Hexagonal Sc2PdO3S from first principles

Sc2PdO3S was derived from Sc2CuO3S (P-6m2; itself a randomly generated crystal) by replacing Cu by Pd.

PBEsol: plane-wave DFT (Quantum ESPRESSO), gave the structure
PET-OMat-S: machine-learned potential, relaxed for itself

Computing times, on virtual CPUs of a shared server
Method | k-points | One run
PBEsol (Quantum ESPRESSO) | 14×14×4 | 68 s on 6 CPUs
r2SCAN (VASP) | 14×14×4 | not given
PET-OMat-S | n/a | 1.3 s on 1 CPU
One run is the wall time to compute the 7-atom cell from scratch, at fixed geometry with those k-points, plus any analysis of its bands, orbitals and charges, which differs between methods.

A machine-learned potential finds that this structure, once disturbed, distorts and gains at least 29 meV per atom. The density of states is a broadened average over interpolated bands, and can be 20% or more from the value at the Fermi level itself. The formation energy's elemental references include the S8 molecule.

{"space_group": "P-6m2 (No. 187)", "abc_angstrom": [3.386, 3.386, 10.09], "angles": [90, 90, 120], "sites": [["O", "2h", 0.3333, 0.6667, 0.2379], ["O", "1f", 0.6667, 0.3333, 0.5], ["S", "1e", 0.6667, 0.3333, 0], ["Sc", "2g", 0, 0, 0.1792], ["Pd", "1b", 0, 0, 0.5]]}

Property | PBEsol | PET-OMat-S
Formation energy (eV/atom) | −2.050 | n/a
Volume per atom (Å³) | 14.31 | 16.10
Density of states at E_F (states/eV per atom) | 0.48 | n/a

It has no band gap in PBEsol, and the states at the Fermi level are mainly Pd d and O p.

At 0 K, PET-OMat-S finds it unstable, with imaginary vibration at the zone centre (down to 61i cm⁻¹).